Relaxed structures: I4/mmm CsAuCl3(112) on R-3m Sb2Te2Se(0001)

2 cells of CsAuCl3(112) on 10 of Sb2Te2Se(0001), with [11-1] along [10-10]; the film is strained by +1.3% and −2.7% in the plane and +1.0% along its normal. The learned potential PET-MAD placed the film on the substrate, for up to three pairs of terminations. DFT then relaxed up to 6 Å on each side of the interface, with the rest of the substrate held and the rest of the film rigid, and the same atoms of each slab alone.

The interface (24 Au, 72 Cl, 24 Cs, 60 Sb, 30 Se and 60 Te atoms), relaxed in r2SCAN+rVV10:
270
Lattice="0 7.273 0 -20.9954 0 0 0 0 67.2" pbc="T T F"
Te -18.891 3.635 7.592
Te -14.692 3.635 7.592
Te -10.493 3.635 7.592
Te -6.294 3.635 7.592
Te -2.095 3.635 7.592
Te -20.99 7.272 7.592
Te -16.791 7.272 7.592
Te -12.592 7.272 7.592
Te -8.393 7.272 7.592
Te -4.194 7.272 7.592
Sb -18.892 1.214 9.315
Sb -14.693 1.214 9.315
Sb -10.494 1.214 9.315
Sb -6.295 1.214 9.315
Sb -2.096 1.214 9.315
Sb -20.992 4.85 9.315
Sb -16.793 4.85 9.315
Sb -12.594 4.85 9.315
Sb -8.395 4.85 9.315
Sb -4.195 4.85 9.315
Se -20.989 2.427 11.112
Se -16.79 2.427 11.112
Se -12.591 2.427 11.112
Se -8.392 2.427 11.112
Se -4.193 2.427 11.112
Se -18.89 6.063 11.112
Se -14.691 6.063 11.112
Se -10.492 6.063 11.112
Se -6.293 6.063 11.112
Se -2.094 6.063 11.112
Sb -16.796 0 12.905
Sb -12.597 0 12.905
Sb -8.398 0 12.905
Sb -4.199 0 12.905
Sb 0 0 12.905
Sb -18.896 3.636 12.905
Sb -14.697 3.636 12.905
Sb -10.498 3.636 12.905
Sb -6.299 3.636 12.905
Sb -2.099 3.636 12.905
Te -18.896 1.212 14.64
Te -14.697 1.212 14.64
Te -10.498 1.212 14.64
Te -6.299 1.212 14.64
Te -2.099 1.212 14.64
Te -16.796 4.849 14.64
Te -12.597 4.849 14.64
Te -8.398 4.849 14.64
Te -4.199 4.849 14.64
Te 0 4.849 14.64
Te -16.796 2.424 17.749
Te -12.597 2.424 17.749
Te -8.398 2.424 17.749
Te -4.199 2.424 17.749
Te 0 2.424 17.749
Te -18.896 6.061 17.749
Te -14.697 6.061 17.749
Te -10.498 6.061 17.749
Te -6.299 6.061 17.749
Te -2.099 6.061 17.749
Sb -16.796 0 19.483
Sb -12.597 0 19.483
Sb -8.398 0 19.483
Sb -4.199 0 19.483
Sb 0 0 19.483
Sb -18.896 3.636 19.483
Sb -14.697 3.636 19.483
Sb -10.498 3.636 19.483
Sb -6.299 3.636 19.483
Sb -2.099 3.636 19.483
Se -18.896 1.212 21.265
Se -14.697 1.212 21.265
Se -10.498 1.212 21.265
Se -6.299 1.212 21.265
Se -2.099 1.212 21.265
Se -16.796 4.849 21.265
Se -12.597 4.849 21.265
Se -8.398 4.849 21.265
Se -4.199 4.849 21.265
Se 0 4.849 21.265
Sb -16.796 2.424 23.046
Sb -12.597 2.424 23.046
Sb -8.398 2.424 23.046
Sb -4.199 2.424 23.046
Sb 0 2.424 23.046
Sb -18.896 6.061 23.046
Sb -14.697 6.061 23.046
Sb -10.498 6.061 23.046
Sb -6.299 6.061 23.046
Sb -2.099 6.061 23.046
Te -16.796 0 24.78
Te -12.597 0 24.78
Te -8.398 0 24.78
Te -4.199 0 24.78
Te 0 0 24.78
Te -18.896 3.636 24.78
Te -14.697 3.636 24.78
Te -10.498 3.636 24.78
Te -6.299 3.636 24.78
Te -2.099 3.636 24.78
Te -18.896 1.212 27.889
Te -14.697 1.212 27.889
Te -10.498 1.212 27.889
Te -6.299 1.212 27.889
Te -2.099 1.212 27.889
Te -16.796 4.849 27.889
Te -12.597 4.849 27.889
Te -8.398 4.849 27.889
Te -4.199 4.849 27.889
Te 0 4.849 27.889
Sb -16.796 2.424 29.624
Sb -12.597 2.424 29.624
Sb -8.398 2.424 29.624
Sb -4.199 2.424 29.624
Sb 0 2.424 29.624
Sb -18.896 6.061 29.624
Sb -14.697 6.061 29.624
Sb -10.498 6.061 29.624
Sb -6.299 6.061 29.624
Sb -2.099 6.061 29.624
Se -4.2 0.004 31.349
Se -16.791 0.001 31.4
Se -12.606 0.002 31.399
Se -18.899 3.648 31.378
Se -14.699 3.614 31.41
Se -10.496 3.648 31.381
Se -6.303 3.632 31.426
Se -2.097 3.632 31.425
Se -8.392 7.261 31.412
Se -0.009 7.263 31.411
Sb -18.904 1.207 33.193
Sb -14.702 1.212 33.247
Sb -10.498 1.206 33.193
Sb -6.313 1.206 33.212
Sb -2.091 1.21 33.215
Sb -16.81 4.819 33.177
Sb -12.592 4.818 33.178
Sb -8.392 4.829 33.233
Sb -4.203 4.832 33.204
Sb -0.012 4.83 33.23
Te -16.823 2.426 34.941
Te -12.576 2.427 34.94
Te -8.38 2.371 34.931
Te -0.022 2.375 34.934
Te -4.203 2.471 34.916
Te -14.701 5.986 34.899
Te -6.315 6.035 34.945
Te -2.084 6.034 34.943
Te -18.872 6.097 34.9
Te -10.529 6.094 34.901
Cl -14.66 0.62 37.54
Cl -4.156 0.285 37.577
Cl -19.867 4.344 37.614
Cl -9.442 4.366 37.618
Au -4.158 2.217 38.92
Cl -6.523 2.298 38.878
Cl -1.792 2.295 38.886
Cl -17.016 2.44 39.049
Au -14.657 2.408 39.049
Cl -12.299 2.443 39.045
Au -19.916 2.489 38.965
Au -9.393 2.502 38.958
Cs -6.792 5.95 39.284
Cs -1.52 5.947 39.284
Cs -17.263 6.059 39.264
Cs -12.053 6.066 39.266
Cl -19.92 0.7 40.418
Cl -9.389 0.708 40.406
Cl -4.158 3.955 40.506
Cl -14.656 4.1 40.682
Cl -19.899 4.3 41.226
Cl -9.42 4.303 41.224
Cl -4.154 0.284 41.252
Cl -14.654 0.356 41.297
Au -4.162 5.888 42.83
Cs -17.285 2.318 42.878
Cs -12.027 2.324 42.882
Cs -6.776 2.289 42.857
Cs -1.543 2.293 42.869
Au -14.661 5.942 42.871
Cl -7.057 5.947 42.894
Cl -1.262 5.946 42.902
Au -19.904 5.951 42.892
Cl -17.552 5.971 42.887
Cl -11.763 5.975 42.892
Au -9.41 5.953 42.89
Cl -14.671 4.291 44.483
Cl -4.173 4.291 44.483
Cl -19.9 0.279 44.601
Cl -9.402 0.279 44.601
Cl -14.654 0.561 44.915
Cl -4.156 0.561 44.915
Cl -19.892 3.815 45.034
Cl -9.395 3.815 45.034
Au -19.908 2.162 46.645
Au -14.652 2.167 46.644
Cl -12.299 2.178 46.642
Au -9.41 2.162 46.645
Au -4.154 2.167 46.644
Cl -1.801 2.178 46.642
Cs -17.275 5.8 46.645
Cs -12.037 5.803 46.641
Cs -6.777 5.8 46.645
Cs -1.54 5.803 46.641
Cl -17.006 2.157 46.65
Cl -6.509 2.157 46.65
Cl -19.92 0.511 48.255
Cl -9.422 0.511 48.255
Cl -14.651 3.772 48.374
Cl -4.153 3.772 48.374
Cl -19.903 4.054 48.687
Cl -9.405 4.054 48.687
Cl -14.644 0.035 48.806
Cl -4.146 0.035 48.806
Cs -17.286 2.023 50.413
Cs -12.026 2.019 50.417
Cs -6.789 2.023 50.413
Cs -1.528 2.019 50.417
Cl -11.757 5.65 50.422
Cl -1.26 5.65 50.422
Au -19.901 5.66 50.416
Cl -17.547 5.671 50.414
Au -14.659 5.655 50.416
Au -9.403 5.66 50.416
Cl -7.05 5.671 50.414
Au -4.162 5.655 50.416
Cl -14.671 4.003 52.027
Cl -4.173 4.003 52.027
Cl -19.9 7.265 52.146
Cl -9.402 7.265 52.146
Cl -14.654 0.274 52.459
Cl -4.156 0.274 52.459
Cl -19.892 3.528 52.578
Cl -9.395 3.528 52.578
Au -19.908 1.875 54.189
Cl -17.006 1.87 54.194
Au -14.652 1.88 54.188
Cl -12.299 1.891 54.186
Au -9.41 1.875 54.189
Cl -6.509 1.87 54.194
Au -4.154 1.88 54.188
Cl -1.801 1.891 54.186
Cs -17.275 5.512 54.189
Cs -12.037 5.516 54.185
Cs -6.777 5.512 54.189
Cs -1.54 5.516 54.185
Cl -19.918 0.221 55.787
Cl -9.42 0.221 55.787
Cl -14.656 3.49 55.89
Cl -4.159 3.49 55.89
Cl -19.905 3.796 56.444
Cl -9.407 3.796 56.444
Cl -14.645 7.047 56.647
Cl -4.147 7.047 56.647
Cs -17.262 1.788 57.851
Cs -12.048 1.796 57.856
Cs -6.765 1.788 57.851
Cs -1.55 1.796 57.856
Au -14.649 5.278 58.131
Au -4.152 5.278 58.131
Cl -17.54 5.431 58.057
Cl -11.764 5.437 58.068
Cl -7.043 5.431 58.057
Cl -1.266 5.437 58.068
Au -19.901 5.484 58.072
Au -9.403 5.484 58.072
Cl -19.904 0.013 59.573
Cl -9.406 0.013 59.573
Cl -14.658 3.514 59.599
Cl -4.161 3.514 59.599

The strained slab of I4/mmm CsAuCl3(112) alone (24 Au, 72 Cl and 24 Cs atoms), relaxed in r2SCAN+rVV10:
120
Lattice="0 7.273 0 -20.9954 0 0 0 0 35.84" pbc="T T F"
Cl -14.653 0.566 6.877
Cl -4.155 0.565 6.878
Cl -19.901 4.325 6.882
Cl -9.404 4.325 6.88
Au -19.901 2.56 8.342
Au -9.403 2.561 8.34
Au -14.653 2.33 8.382
Au -4.155 2.33 8.382
Cl -17.002 2.384 8.396
Cl -12.305 2.384 8.398
Cl -6.504 2.385 8.394
Cl -1.807 2.383 8.399
Cs -17.302 6.036 8.575
Cs -12.004 6.035 8.575
Cs -6.805 6.035 8.574
Cs -1.506 6.033 8.577
Cl -19.901 0.8 9.843
Cl -9.404 0.801 9.841
Cl -14.654 4.027 9.983
Cl -4.157 4.027 9.983
Cl -19.907 4.358 10.582
Cl -9.41 4.359 10.581
Cl -14.653 0.312 10.657
Cl -4.156 0.313 10.658
Cs -17.285 2.317 12.225
Cs -12.029 2.324 12.223
Cs -6.788 2.317 12.224
Cs -1.53 2.324 12.224
Au -14.66 5.929 12.25
Au -4.163 5.929 12.25
Au -19.905 5.978 12.272
Cl -17.561 5.974 12.27
Cl -11.753 5.976 12.276
Au -9.408 5.978 12.271
Cl -7.063 5.974 12.27
Cl -1.255 5.976 12.276
Cl -14.671 4.304 13.878
Cl -4.173 4.304 13.878
Cl -19.9 0.292 13.997
Cl -9.402 0.292 13.997
Cl -14.654 0.574 14.31
Cl -4.156 0.574 14.31
Cl -19.893 3.828 14.429
Cl -9.395 3.828 14.429
Au -19.908 2.175 16.04
Cl -17.006 2.17 16.046
Au -14.652 2.181 16.039
Cl -12.299 2.191 16.037
Au -9.41 2.175 16.04
Cl -6.509 2.17 16.046
Au -4.154 2.181 16.039
Cl -1.801 2.191 16.037
Cs -17.275 5.813 16.041
Cs -12.038 5.816 16.037
Cs -6.777 5.813 16.041
Cs -1.54 5.816 16.037
Cl -19.92 0.524 17.65
Cl -9.422 0.524 17.65
Cl -14.651 3.785 17.769
Cl -4.153 3.785 17.769
Cl -19.903 4.067 18.082
Cl -9.405 4.067 18.082
Cl -14.644 0.048 18.201
Cl -4.146 0.048 18.201
Cs -17.287 2.036 19.809
Cs -12.026 2.033 19.812
Cs -6.789 2.036 19.809
Cs -1.528 2.033 19.812
Au -19.901 5.674 19.811
Cl -17.548 5.684 19.809
Au -14.659 5.668 19.812
Cl -11.758 5.663 19.818
Au -9.403 5.674 19.811
Cl -7.05 5.684 19.809
Au -4.162 5.668 19.812
Cl -1.26 5.663 19.818
Cl -14.671 4.017 21.422
Cl -4.173 4.017 21.422
Cl -19.9 0.005 21.541
Cl -9.402 0.005 21.541
Cl -14.654 0.287 21.854
Cl -4.156 0.287 21.854
Cl -19.893 3.541 21.973
Cl -9.395 3.541 21.973
Au -19.908 1.888 23.584
Cl -17.006 1.883 23.59
Au -14.652 1.894 23.583
Cl -12.299 1.904 23.581
Au -9.41 1.888 23.584
Cl -6.509 1.883 23.59
Au -4.154 1.894 23.583
Cl -1.801 1.904 23.581
Cs -17.275 5.526 23.584
Cs -12.038 5.529 23.581
Cs -6.777 5.526 23.584
Cs -1.54 5.529 23.581
Cl -19.918 0.234 25.183
Cl -9.42 0.234 25.183
Cl -14.656 3.503 25.286
Cl -4.159 3.503 25.286
Cl -19.905 3.81 25.84
Cl -9.407 3.81 25.84
Cl -14.645 7.061 26.042
Cl -4.148 7.061 26.042
Cs -17.263 1.802 27.247
Cs -6.765 1.802 27.247
Cs -12.048 1.809 27.251
Cs -1.55 1.809 27.251
Au -14.649 5.292 27.527
Au -4.152 5.292 27.527
Cl -17.54 5.444 27.452
Cl -7.043 5.444 27.452
Au -19.901 5.497 27.468
Cl -11.764 5.451 27.463
Au -9.404 5.497 27.468
Cl -1.266 5.451 27.463
Cl -19.904 0.026 28.968
Cl -9.406 0.026 28.968
Cl -14.659 3.528 28.995
Cl -4.161 3.528 28.995
